Relaxed structures from a DFT study of an N vacancy near the interface of Si3N4 on the polar faces of GaN

They can include metastable forms and reference structures, such as a clean host or a free molecule. Learned potentials proposed many of the starting structures, and made any amorphous part.

A reaction's end (Ga75H22N145Si50, charge +2), relaxed in r2SCAN:
292
Lattice="11.4786 0 0 -0.4415 11.4701 0 -0.2932 -0.2245 23.9293" pbc="T T T"
H 7.252 10.278 0.041
N 10.161 1.233 0.454
N 0.033 6.631 0.555
N 9.184 4.406 0.7
N 1.686 0.433 0.848
N 6.994 1.966 0.815
N 3.839 2.716 0.849
N 0.762 3.571 0.842
N 6.133 4.983 0.78
N 2.169 8.858 0.841
N 10.539 9.634 0.797
N 4.301 11.095 0.793
N 3.06 5.78 0.88
N 8.305 7.354 0.948
N 5.27 8.08 0.911
N 7.42 10.4 1.029
Ga 8.74 2.5 1.255
Ga 9.234 10.972 1.324
Ga 6.53 0.27 1.45
Ga 0.405 1.681 1.357
Ga 5.691 3.173 1.414
Ga 10.951 4.877 1.428
Ga 4.755 6.264 1.424
Ga 1.784 7.032 1.369
Ga 10.136 7.839 1.359
Ga 0.842 10.183 1.389
Ga 3.372 0.903 1.458
Ga 2.583 4.087 1.467
Ga 7.847 5.56 1.474
Ga 3.919 9.339 1.497
Ga 7.001 8.612 1.579
N 0.358 1.74 3.34
N 8.8 2.505 3.28
N 10.105 7.843 3.33
N 9.222 10.932 3.313
N 6.536 0.19 3.41
N 3.475 0.945 3.411
N 5.655 3.26 3.38
N 2.571 4 3.412
N 10.968 4.833 3.355
N 7.878 5.549 3.401
N 4.818 6.316 3.403
N 1.691 7.088 3.363
N 3.913 9.36 3.422
N 0.814 10.12 3.371
N 7.007 8.607 3.487
Ga 7.014 1.992 3.947
Ga 1.683 0.448 3.98
Ga 10.096 1.234 3.984
Ga 3.9 2.732 4.022
Ga 0.806 3.506 3.991
Ga 9.212 4.265 3.987
Ga 6.105 5.027 4.026
Ga 3.023 5.804 3.975
Ga -0.051 6.603 4.023
Ga 8.355 7.331 4.031
Ga 2.124 8.86 4.018
Ga 10.533 9.641 3.98
Ga 7.457 10.424 4.012
Ga 5.231 8.083 4.065
Ga 4.345 11.155 4.051
N 7.009 1.978 5.926
N 3.02 5.799 5.949
N 1.69 0.45 5.963
N 10.1 1.216 5.956
N 3.9 2.737 5.978
N 0.815 3.503 5.954
N 9.215 4.272 5.956
N 6.121 5.027 5.983
N -0.067 6.584 5.987
N 8.346 7.338 5.995
N 5.234 8.094 6.014
N 2.134 8.87 5.975
N 10.532 9.633 5.96
N 7.455 10.403 5.98
N 4.343 11.155 6.002
Ga 6.556 0.205 6.586
Ga 3.447 0.96 6.612
Ga 0.386 1.725 6.611
Ga 8.762 2.476 6.564
Ga 5.672 3.227 6.572
Ga 2.58 4.017 6.592
Ga 10.992 4.779 6.576
Ga 7.885 5.547 6.574
Ga 4.777 6.294 6.584
Ga 1.721 7.082 6.587
Ga 10.104 7.871 6.617
Ga 7.007 8.618 6.589
Ga 3.893 9.372 6.605
Ga 0.818 10.147 6.61
Ga 9.221 10.909 6.596
N 8.759 2.472 8.524
N 5.664 3.214 8.529
N 11.012 4.777 8.537
N 4.778 6.282 8.537
N 1.725 7.084 8.541
N 6.545 0.188 8.558
N 3.45 0.956 8.576
N 0.399 1.718 8.594
N 2.585 4.011 8.562
N 7.882 5.56 8.562
N 10.099 7.891 8.632
N 7.007 8.611 8.583
N 3.89 9.354 8.553
N 0.826 10.14 8.597
N 9.22 10.904 8.568
Ga 9.236 4.257 9.073
Ga 6.087 4.991 9.112
Ga -0.026 6.571 9.119
Ga 8.329 7.341 9.126
Ga 5.208 8.069 9.118
Ga 10.1 1.222 9.176
Ga 6.992 1.971 9.174
Ga 3.897 2.735 9.21
Ga 0.85 3.496 9.234
Ga 3.014 5.788 9.199
Ga 2.139 8.852 9.223
Ga 7.45 10.418 9.166
Ga 4.32 11.136 9.174
Ga 1.718 0.438 9.275
Ga 10.56 9.706 9.26
N 9.251 4.27 10.997
N 10.089 1.221 11.119
N 6.082 4.943 11.062
N -0.022 6.6 11.061
N 5.216 8.03 11.059
N 7.441 10.429 11.142
N 4.285 11.082 11.119
N 6.999 1.963 11.154
N 3.888 2.738 11.172
N 0.84 3.512 11.245
N 3.014 5.789 11.156
N 2.145 8.816 11.194
N 1.731 0.422 11.262
N 10.581 9.769 11.34
N 8.359 7.36 11.354
Ga 7.837 5.392 11.547
Ga 10.981 4.833 11.645
Ga 10.242 7.936 11.595
Ga 6.88 8.7 11.642
Ga 6.469 0.175 11.723
Ga 8.794 2.511 11.682
Ga 4.797 6.239 11.723
Ga 5.645 3.182 11.784
Ga 1.709 7.033 11.84
Ga 3.923 9.281 11.763
Ga 3.494 0.954 11.873
Ga 0.367 1.696 11.858
Ga 2.611 4.035 11.934
Ga 9.134 11.016 11.874
Ga 0.981 10.125 12.025
Si 8.282 7.254 13.268
H 3.758 1.091 13.449
H 0.221 1.488 13.393
N 9.006 2.909 13.525
N 8.051 5.622 13.466
N 6.132 -0.027 13.558
N 10.77 5.226 13.581
N 5.053 6.087 13.614
N 9.943 7.81 13.635
N 6.976 8.277 13.55
N 2.945 4.294 13.804
N 1.381 7.132 13.769
N 4.091 8.659 13.76
N 9.064 -0.026 13.922
N 5.578 3.118 13.873
H -0.036 4.551 14.02
H 9.985 8.749 14.037
N 1.591 9.796 13.969
H 6.548 3.375 14.092
Si 9.155 4.521 14.056
H 4.286 9.601 14.139
Si 5.528 7.586 14.237
Si -0.198 6.78 14.329
H 0.443 2.656 14.447
Si 4.551 4.64 14.37
Si 2.419 8.323 14.509
H 9.364 10.981 14.495
Si 5.624 1.31 14.594
Si 6.999 11.168 14.625
Si 8.87 1.698 14.709
N 0.532 3.422 15.121
N 7.291 1.367 15.269
Si 2.162 3.915 15.275
Si 0.939 10.583 15.275
N 1.534 0.789 15.518
N 9.181 4.308 15.719
N 10.704 10.593 15.688
N 3.357 2.742 15.848
N 4.691 0.449 15.911
N 10.121 1.815 15.908
N 5.842 7.63 15.931
N 6.698 10.151 15.935
N 10.985 6.843 16.028
N 4.679 4.849 16.091
Si 10.605 3.45 16.173
N 2.894 8.018 16.167
Si -0.088 0.775 16.298
Si 3.038 1.176 16.293
H 9.016 5.091 16.34
N 1.904 5.282 16.394
Si 7.223 8.576 16.485
Si 9.656 7.685 16.937
Si 4.481 7.911 16.92
N 1.338 9.989 16.899
Si 5.331 10.848 16.933
Si 4.519 3.358 16.996
H 6.423 2.094 17.082
Si 3.411 5.418 17.208
Si 0.447 5.778 17.17
Si -0.309 10.176 17.335
N 4.311 9.558 17.529
N 11.034 4.234 17.6
Si 2.573 9.138 17.62
N 5.68 2.372 17.726
N 2.606 1.354 17.933
H 6.765 6.041 17.884
N -0.12 0.301 18.009
N 10.316 8.93 17.983
N 9.331 6.461 18.082
N 4.084 6.698 18.108
N 6.87 0.127 18.181
N 3.46 4.016 18.192
N 7.105 8.773 18.195
H 2.113 0.594 18.377
N 0.577 6.769 18.588
H 8.733 2.127 18.685
Si 7.887 5.982 18.834
Si 2.66 2.737 18.946
Si 7.383 10.372 18.918
N 9.658 2.203 19.101
Si 10.047 3.888 19.06
Si 5.905 1.276 19.159
N 8.344 4.418 19.346
N 2.122 8.847 19.342
Si 10.377 0.689 19.431
Si 10.535 6.532 19.368
N 8.985 10.688 19.528
Si 10.106 9.312 19.688
Si 4.278 6.277 19.841
Si 6.507 8.129 19.761
N 4.972 -0.065 19.95
N 1.28 3.029 19.963
Si 1.592 7.272 19.951
N 3.806 2.308 20.125
N 10.913 4.992 20.065
N 5.423 4.899 20.174
N 2.554 5.863 20.259
N 7.486 6.852 20.288
N 9.879 7.778 20.33
N 4.893 7.927 20.287
N 6.639 9.763 20.342
N 6.394 2.467 20.379
N 2.143 0.323 20.508
Si 7.113 4.025 20.459
Si 1.111 4.658 20.612
N -0.02 9.89 20.622
Si 1.727 10.066 20.595
Si 3.775 0.745 20.803
Si 4.889 3.37 20.77
Si 4.778 9.741 20.823
N 10.992 0.939 21.143
Si 1.131 1.601 21.064
H -0.37 10.711 21.137
Si 8.688 7.373 21.5
H 0.164 8.24 21.537
N 0.697 7.37 21.566
N 3.138 9.881 21.688
Si 7.257 10.105 21.944
N 8.36 0.294 22.159
N 7.362 4.295 22.19
N 0.765 4.832 22.32
N 8.204 8.754 22.342
N 4.515 3.641 22.427
N 9.544 6.028 22.378
N 5.526 10.153 22.422
H 7.56 0.838 22.507
N 4.077 0.943 22.479
Si 9.802 1.261 22.511
N 1.677 2.306 22.543
N 10.119 3.035 22.528
H 5.499 6.123 22.578
Si -0.166 6.241 22.659
Si 8.968 4.395 22.852
Si 0.379 3.356 23.049
Si 5.786 4.725 22.959
Si 4.048 10.833 22.973
Si 3.427 2.409 23.056
H 1.935 8.632 23.748
H 10.172 9.392 23.705
H 5.02 7.909 23.82
H 7.953 7.283 23.866

A reaction's end (Ga75H22N145Si50, charge +2), relaxed in r2SCAN:
292
Lattice="11.4786 0 0 -0.4415 11.4701 0 -0.2932 -0.2245 23.9293" pbc="T T T"
H 7.26 10.277 0.034
N 10.162 1.231 0.451
N 0.036 6.63 0.551
N 9.185 4.407 0.697
N 1.689 0.431 0.839
N 6.996 1.965 0.804
N 3.843 2.715 0.846
N 0.765 3.569 0.843
N 6.134 4.981 0.776
N 2.171 8.857 0.839
N 10.542 9.634 0.793
N 4.305 11.092 0.788
N 3.062 5.779 0.87
N 8.308 7.354 0.942
N 5.271 8.079 0.906
N 7.423 10.399 1.022
Ga 8.739 2.5 1.26
Ga 9.236 10.969 1.328
Ga 0.408 1.678 1.361
Ga 5.695 3.171 1.417
Ga 10.952 4.874 1.431
Ga 4.755 6.263 1.426
Ga 1.788 7.03 1.373
Ga 10.137 7.841 1.361
Ga 0.845 10.183 1.391
Ga 6.535 0.27 1.452
Ga 3.373 0.902 1.459
Ga 2.587 4.088 1.469
Ga 7.847 5.56 1.476
Ga 3.921 9.337 1.499
Ga 7.003 8.611 1.577
N 0.359 1.739 3.337
N 8.8 2.505 3.278
N 10.105 7.844 3.325
N 9.222 10.932 3.31
N 6.538 0.19 3.407
N 3.475 0.945 3.408
N 5.657 3.26 3.378
N 2.572 4.001 3.41
N 10.968 4.832 3.352
N 7.877 5.549 3.397
N 4.818 6.316 3.4
N 1.692 7.088 3.359
N 3.913 9.361 3.42
N 0.815 10.121 3.368
N 7.007 8.608 3.482
Ga 1.683 0.448 3.985
Ga 10.096 1.234 3.988
Ga 7.014 1.991 3.954
Ga 3.901 2.732 4.023
Ga 0.806 3.506 3.994
Ga 9.211 4.266 3.991
Ga 6.106 5.028 4.029
Ga 3.024 5.804 3.981
Ga -0.051 6.603 4.024
Ga 8.355 7.332 4.032
Ga 2.124 8.86 4.02
Ga 10.534 9.641 3.983
Ga 7.458 10.422 4.015
Ga 5.233 8.083 4.067
Ga 4.346 11.155 4.053
N 7.008 1.978 5.927
N 3.018 5.801 5.949
N 1.688 0.452 5.962
N 10.098 1.217 5.955
N 3.899 2.738 5.976
N 0.812 3.505 5.953
N 9.212 4.274 5.953
N 6.121 5.03 5.981
N -0.07 6.585 5.981
N 8.345 7.34 5.985
N 5.234 8.096 6.011
N 2.132 8.872 5.973
N 10.53 9.635 5.955
N 7.454 10.402 5.978
N 4.343 11.157 6.001
Ga 6.557 0.204 6.59
Ga 3.445 0.962 6.612
Ga 0.384 1.727 6.615
Ga 8.763 2.479 6.569
Ga 5.671 3.23 6.574
Ga 2.578 4.019 6.592
Ga 10.988 4.783 6.579
Ga 7.886 5.554 6.581
Ga 4.777 6.297 6.587
Ga 1.715 7.084 6.589
Ga 10.099 7.872 6.622
Ga 7.01 8.616 6.597
Ga 3.893 9.371 6.606
Ga 0.814 10.148 6.614
Ga 9.22 10.908 6.601
N 8.758 2.475 8.524
N 5.662 3.217 8.528
N 11.006 4.784 8.536
N 4.775 6.287 8.538
N 1.718 7.088 8.538
N 6.545 0.187 8.559
N 3.446 0.96 8.575
N 0.394 1.721 8.596
N 2.58 4.014 8.558
N 7.882 5.569 8.557
N 10.094 7.895 8.613
N 7.008 8.609 8.579
N 3.889 9.355 8.552
N 0.822 10.145 8.596
N 9.219 10.903 8.568
Ga 9.229 4.266 9.08
Ga 6.092 4.998 9.109
Ga -0.04 6.584 9.127
Ga 5.213 8.073 9.123
Ga 10.095 1.22 9.181
Ga 6.992 1.973 9.171
Ga 3.893 2.74 9.204
Ga 0.841 3.503 9.232
Ga 3.007 5.793 9.193
Ga 8.335 7.347 9.174
Ga 2.134 8.855 9.22
Ga 7.449 10.411 9.17
Ga 4.316 11.138 9.166
Ga 1.713 0.441 9.278
Ga 10.556 9.695 9.27
N 9.237 4.279 11.002
N 10.08 1.22 11.124
N 6.994 1.963 11.149
N 6.08 4.95 11.056
N 3.004 5.793 11.148
N -0.037 6.614 11.057
N 5.214 8.036 11.067
N 7.437 10.42 11.146
N 4.277 11.087 11.111
N 3.884 2.745 11.168
N 0.83 3.518 11.238
N 2.139 8.825 11.19
N 1.731 0.431 11.276
N 8.342 7.364 11.3
N 10.58 9.77 11.32
Ga 10.971 4.848 11.644
Ga 7.831 5.425 11.559
Ga 6.469 0.17 11.701
Ga 8.788 2.518 11.68
Ga 4.788 6.239 11.704
Ga 10.233 7.944 11.695
Ga 6.897 8.679 11.658
Ga 5.646 3.193 11.768
Ga 1.694 7.039 11.828
Ga 3.915 9.284 11.753
Ga 3.499 0.963 11.857
Ga 0.356 1.706 11.855
Ga 2.599 4.042 11.921
Ga 9.138 11 11.874
Ga 0.959 10.124 12.019
Si 8.34 7.261 13.331
H 0.204 1.512 13.392
N 6.1 -0.04 13.532
H 3.846 1.133 13.455
N 8.991 2.908 13.528
N 8.018 5.618 13.477
N 10.774 5.201 13.581
N 5.024 6.08 13.601
N 9.927 7.786 13.625
N 6.976 8.256 13.575
N 2.935 4.278 13.797
N 1.361 7.14 13.751
N 4.071 8.655 13.76
N 9.04 -0.026 13.93
N 5.568 3.126 13.853
H -0.033 4.539 14.011
Si 9.147 4.527 14.041
N 1.582 9.815 13.97
H 6.537 3.374 14.083
H 4.27 9.597 14.135
Si 5.506 7.577 14.199
Si -0.258 6.829 14.261
H 0.427 2.659 14.448
Si 4.544 4.629 14.353
Si 5.561 1.308 14.54
Si 2.384 8.327 14.491
H 9.326 10.941 14.483
Si 6.965 11.191 14.591
Si 8.842 1.698 14.704
N 0.53 3.401 15.148
N 7.248 1.371 15.24
Si 2.16 3.898 15.265
Si 0.906 10.598 15.263
N 1.513 0.806 15.506
N 9.18 4.331 15.714
N 10.684 10.625 15.718
N 3.359 2.735 15.843
N 4.654 0.445 15.898
N 10.082 1.828 15.92
N 5.774 7.616 15.921
N 6.618 10.191 15.913
N -0.416 6.817 16.016
N 4.695 4.834 16.081
H 8.572 8.121 16.113
Si 10.587 3.457 16.165
N 2.839 8.026 16.17
Si -0.106 0.807 16.29
Si 3.016 1.173 16.282
H 9.02 5.124 16.32
N 1.931 5.254 16.398
Si 6.995 8.656 16.489
Si 4.406 7.902 16.911
N 1.335 10.033 16.904
Si 5.274 10.886 16.931
Si 4.531 3.34 16.979
Si 9.944 7.631 17.03
H 6.426 2.07 17.061
Si 3.435 5.39 17.202
Si 0.487 5.725 17.175
Si -0.301 10.238 17.345
N 4.291 9.557 17.524
N 11.034 4.221 17.603
Si 2.546 9.157 17.618
N 5.691 2.358 17.712
H 6.793 6.054 17.848
N 2.606 1.348 17.929
N -0.121 0.344 18.024
N 10.36 8.961 18
N 9.362 6.473 18.089
N 4.074 6.687 18.102
N 6.86 0.125 18.173
N 3.487 4 18.191
N 7.122 8.774 18.168
H 2.102 0.596 18.372
N 0.575 6.751 18.585
H 8.722 2.13 18.678
Si 7.9 5.995 18.814
Si 2.676 2.727 18.94
Si 7.386 10.385 18.908
N 9.634 2.206 19.122
Si 10.045 3.88 19.06
Si 5.903 1.285 19.157
N 8.351 4.436 19.334
N 2.103 8.849 19.341
Si 10.374 0.703 19.442
Si 10.555 6.505 19.411
N 8.991 10.688 19.52
Si 10.114 9.321 19.718
Si 4.28 6.269 19.833
Si 6.504 8.129 19.755
N 4.976 -0.071 19.946
N 1.303 3.026 19.965
Si 1.598 7.268 19.951
N 3.832 2.294 20.109
N 10.922 4.966 20.076
N 5.429 4.901 20.166
N 2.557 5.857 20.255
N 7.497 6.862 20.265
N 9.889 7.776 20.331
N 4.892 7.926 20.27
N 6.646 9.76 20.324
N 6.408 2.475 20.369
N 2.147 0.321 20.506
Si 7.12 4.036 20.452
Si 1.129 4.646 20.622
Si 1.727 10.066 20.605
N -0.021 9.894 20.654
Si 3.781 0.739 20.801
Si 4.9 3.368 20.764
Si 4.777 9.744 20.815
N 10.995 0.942 21.144
Si 1.137 1.599 21.064
H -0.365 10.725 21.157
Si 8.693 7.372 21.5
H 0.174 8.233 21.538
N 0.7 7.359 21.557
N 3.141 9.877 21.684
Si 7.258 10.108 21.936
N 8.362 0.294 22.151
N 7.365 4.305 22.182
N 0.773 4.828 22.323
N 8.206 8.757 22.325
N 4.518 3.639 22.417
N 9.549 6.027 22.37
N 5.529 10.152 22.407
H 7.562 0.837 22.502
N 4.083 0.941 22.474
Si 9.802 1.262 22.521
N 1.682 2.305 22.541
N 10.122 3.036 22.527
H 5.492 6.12 22.572
Si -0.16 6.235 22.667
Si 8.97 4.394 22.853
Si 5.786 4.724 22.959
Si 4.053 10.832 22.974
Si 3.433 2.406 23.057
Si 0.383 3.352 23.053
H 1.938 8.631 23.747
H 10.178 9.395 23.702
H 5.021 7.907 23.816
H 7.954 7.276 23.861

A reaction's end (Ga75H22N145Si50, charge +2), relaxed in r2SCAN:
292
Lattice="11.4786 0 0 -0.4415 11.4701 0 -0.2932 -0.2245 23.9293" pbc="T T T"
H 7.254 10.273 0.044
N 10.161 1.236 0.455
N 0.033 6.634 0.554
N 9.183 4.409 0.701
N 1.687 0.435 0.847
N 6.994 1.967 0.816
N 3.839 2.718 0.849
N 0.763 3.574 0.842
N 6.133 4.984 0.782
N 2.17 8.86 0.841
N 10.54 9.636 0.797
N 4.299 11.098 0.796
N 3.061 5.781 0.881
N 8.305 7.356 0.949
N 5.27 8.082 0.912
N 7.42 10.4 1.031
Ga 8.741 2.502 1.256
Ga 9.235 10.973 1.325
Ga 0.406 1.683 1.357
Ga 5.691 3.173 1.415
Ga 10.951 4.879 1.428
Ga 4.756 6.266 1.426
Ga 1.784 7.033 1.368
Ga 10.136 7.841 1.359
Ga 0.843 10.185 1.388
Ga 6.531 0.271 1.451
Ga 3.372 0.906 1.46
Ga 2.584 4.089 1.468
Ga 7.847 5.561 1.476
Ga 3.92 9.34 1.499
Ga 7.002 8.612 1.582
N 0.36 1.738 3.339
N 8.801 2.503 3.281
N 10.106 7.843 3.329
N 9.223 10.931 3.314
N 6.538 0.188 3.411
N 3.476 0.944 3.412
N 5.656 3.258 3.381
N 2.572 3.999 3.412
N 10.969 4.831 3.354
N 7.879 5.548 3.402
N 4.82 6.315 3.405
N 1.692 7.088 3.361
N 3.915 9.359 3.424
N 0.816 10.12 3.37
N 7.008 8.606 3.49
Ga 7.016 1.989 3.948
Ga 1.684 0.447 3.982
Ga 10.098 1.233 3.985
Ga 3.901 2.73 4.023
Ga 0.807 3.504 3.992
Ga 9.214 4.263 3.987
Ga 6.106 5.024 4.026
Ga 3.024 5.802 3.974
Ga -0.049 6.601 4.021
Ga 8.356 7.33 4.032
Ga 2.125 8.859 4.018
Ga 10.535 9.64 3.98
Ga 7.459 10.421 4.015
Ga 5.233 8.082 4.068
Ga 4.346 11.154 4.053
N 7.012 1.972 5.927
N 3.02 5.795 5.948
N 1.693 0.447 5.964
N 10.103 1.212 5.956
N 3.901 2.732 5.98
N 0.816 3.499 5.954
N 9.217 4.267 5.955
N 6.123 5.022 5.983
N -0.065 6.58 5.982
N 8.348 7.334 5.995
N 5.237 8.091 6.019
N 2.136 8.867 5.975
N 10.535 9.63 5.957
N 7.458 10.397 5.984
N 4.346 11.152 6.005
Ga 6.56 0.2 6.589
Ga 3.449 0.955 6.616
Ga 0.389 1.721 6.614
Ga 8.766 2.47 6.565
Ga 5.674 3.22 6.571
Ga 2.581 4.013 6.591
Ga 10.994 4.777 6.574
Ga 7.889 5.542 6.572
Ga 4.777 6.288 6.58
Ga 1.721 7.079 6.585
Ga 10.107 7.868 6.615
Ga 7.012 8.612 6.594
Ga 3.894 9.369 6.606
Ga 0.82 10.144 6.612
Ga 9.225 10.904 6.597
N 8.764 2.462 8.524
N 5.666 3.202 8.528
N 11.014 4.774 8.533
N 4.776 6.272 8.534
N 1.727 7.081 8.537
N 6.551 0.179 8.564
N 3.455 0.948 8.583
N 0.403 1.712 8.598
N 2.585 4.004 8.562
N 7.885 5.551 8.557
N 10.105 7.887 8.617
N 7.012 8.601 8.598
N 3.892 9.35 8.557
N 0.831 10.138 8.596
N 9.227 10.897 8.567
Ga 9.241 4.249 9.07
Ga 6.089 4.982 9.099
Ga -0.027 6.57 9.122
Ga 8.348 7.326 9.129
Ga 5.204 8.057 9.107
Ga 10.105 1.212 9.181
Ga 6.998 1.963 9.175
Ga 3.897 2.73 9.209
Ga 0.847 3.493 9.235
Ga 3.007 5.782 9.196
Ga 2.137 8.847 9.225
Ga 7.461 10.416 9.165
Ga 4.326 11.129 9.18
Ga 1.721 0.432 9.282
Ga 10.565 9.694 9.266
N 9.252 4.259 10.991
N 6.073 4.928 11.048
N -0.023 6.601 11.05
N 10.093 1.208 11.125
N 5.21 8.011 11.059
N 4.299 11.072 11.132
N 7.003 1.949 11.156
N 3.888 2.732 11.174
N 0.835 3.51 11.243
N 3.006 5.783 11.154
N 2.148 8.813 11.195
N 7.454 10.41 11.159
N 1.744 0.422 11.277
N 8.346 7.337 11.329
N 10.596 9.774 11.314
Ga 7.827 5.369 11.534
Ga 6.906 8.653 11.533
Ga 6.485 0.161 11.736
Ga 8.802 2.501 11.682
Ga 10.978 4.84 11.653
Ga 4.788 6.217 11.702
Ga 10.278 7.951 11.674
Ga 5.647 3.171 11.775
Ga 1.699 7.028 11.847
Ga 3.922 9.27 11.76
Ga 3.508 0.95 11.872
Ga 0.37 1.696 11.863
Ga 2.602 4.029 11.931
Ga 9.158 10.998 11.892
Ga 0.979 10.121 12.034
Si 8.401 7.202 13.237
H 0.224 1.497 13.398
H 3.849 1.113 13.459
N 9.009 2.908 13.52
N 8.01 5.597 13.453
N 6.965 8.207 13.529
N 6.157 -0.025 13.575
N 10.767 5.213 13.582
N 5.054 6.054 13.596
N 9.93 7.8 13.589
N 2.936 4.285 13.802
N 1.349 7.143 13.765
N 4.078 8.634 13.764
N 9.066 -0.011 13.949
N 5.576 3.119 13.864
Si 9.152 4.524 14.043
H -0.039 4.554 14.022
H 7.195 9.049 14.05
N 1.601 9.816 13.972
H 6.543 3.377 14.09
H 4.275 9.569 14.156
Si -0.275 6.845 14.291
Si 5.452 7.527 14.265
Si 4.542 4.611 14.368
H 0.438 2.661 14.46
Si 2.382 8.321 14.51
H 9.366 10.975 14.514
Si 5.585 1.316 14.575
Si 8.876 1.728 14.724
Si 7.011 11.253 14.672
N 0.531 3.417 15.142
N 7.28 1.415 15.288
Si 2.154 3.922 15.28
Si 0.919 10.594 15.272
N 1.536 0.801 15.517
N 9.17 4.315 15.709
N 10.694 10.63 15.702
N 3.364 2.747 15.846
N 4.684 0.446 15.908
N 10.114 1.834 15.93
N 5.834 7.645 15.93
N 6.713 10.14 15.912
N 10.969 6.855 16.016
N 4.678 4.854 16.085
Si 10.598 3.47 16.177
N 2.884 8.024 16.167
Si -0.085 0.798 16.309
Si 3.034 1.181 16.293
H 8.995 5.099 16.326
N 1.901 5.29 16.395
Si 7.236 8.568 16.521
Si 9.661 7.693 16.925
Si 4.466 7.919 16.927
N 1.325 9.996 16.897
Si 5.317 10.847 16.928
Si 4.52 3.364 16.998
H 6.417 2.095 17.073
Si 3.406 5.422 17.207
Si 0.436 5.8 17.153
Si -0.322 10.196 17.333
N 4.302 9.563 17.528
N 11.024 4.256 17.6
Si 2.557 9.146 17.618
N 5.678 2.374 17.722
N 2.605 1.362 17.934
H 6.762 6.056 17.888
N -0.116 0.319 18.023
N 10.301 8.946 17.977
N 9.324 6.478 18.082
N 4.085 6.701 18.108
N 6.861 0.122 18.169
N 3.46 4.021 18.192
N 7.088 8.78 18.21
H 2.098 0.606 18.371
N 0.572 6.785 18.58
H 8.732 2.142 18.686
Si 7.886 5.995 18.836
Si 2.658 2.743 18.947
Si 7.375 10.38 18.925
N 9.654 2.218 19.109
Si 10.044 3.903 19.059
Si 5.9 1.282 19.154
N 8.34 4.43 19.345
N 2.12 8.856 19.341
Si 10.374 0.702 19.436
Si 10.531 6.544 19.363
N 8.978 10.701 19.529
Si 10.1 9.322 19.684
Si 4.273 6.282 19.843
Si 6.5 8.135 19.778
N 4.97 -0.059 19.95
Si 1.586 7.279 19.947
N 1.277 3.037 19.962
N 3.804 2.314 20.126
N 10.911 5.006 20.065
N 5.419 4.905 20.175
N 2.548 5.87 20.254
N 7.482 6.859 20.294
N 9.875 7.788 20.33
N 4.885 7.933 20.292
N 6.634 9.773 20.349
N 6.393 2.473 20.373
N 2.141 0.33 20.509
Si 7.111 4.032 20.458
Si 1.106 4.666 20.61
N -0.025 9.899 20.618
Si 1.722 10.074 20.594
Si 3.773 0.751 20.804
Si 4.888 3.375 20.77
Si 4.772 9.749 20.827
N 10.989 0.946 21.147
Si 1.128 1.608 21.064
H -0.375 10.718 21.134
Si 8.688 7.381 21.503
H 0.16 8.246 21.535
N 0.694 7.378 21.564
N 3.133 9.889 21.688
Si 7.253 10.114 21.951
N 8.356 0.302 22.164
N 7.361 4.299 22.19
N 0.764 4.838 22.319
N 8.2 8.762 22.344
N 4.515 3.645 22.427
N 9.542 6.035 22.379
N 5.521 10.158 22.426
H 7.558 0.846 22.516
N 4.076 0.949 22.479
Si 9.801 1.267 22.515
N 1.676 2.313 22.543
N 10.119 3.041 22.53
H 5.499 6.126 22.581
Si -0.167 6.246 22.658
Si 8.967 4.401 22.852
Si 0.379 3.362 23.049
Si 5.786 4.728 22.961
Si 4.043 10.839 22.976
Si 3.426 2.414 23.057
H 1.937 8.634 23.748
H 10.172 9.395 23.705
H 5.021 7.911 23.822
H 7.952 7.283 23.868
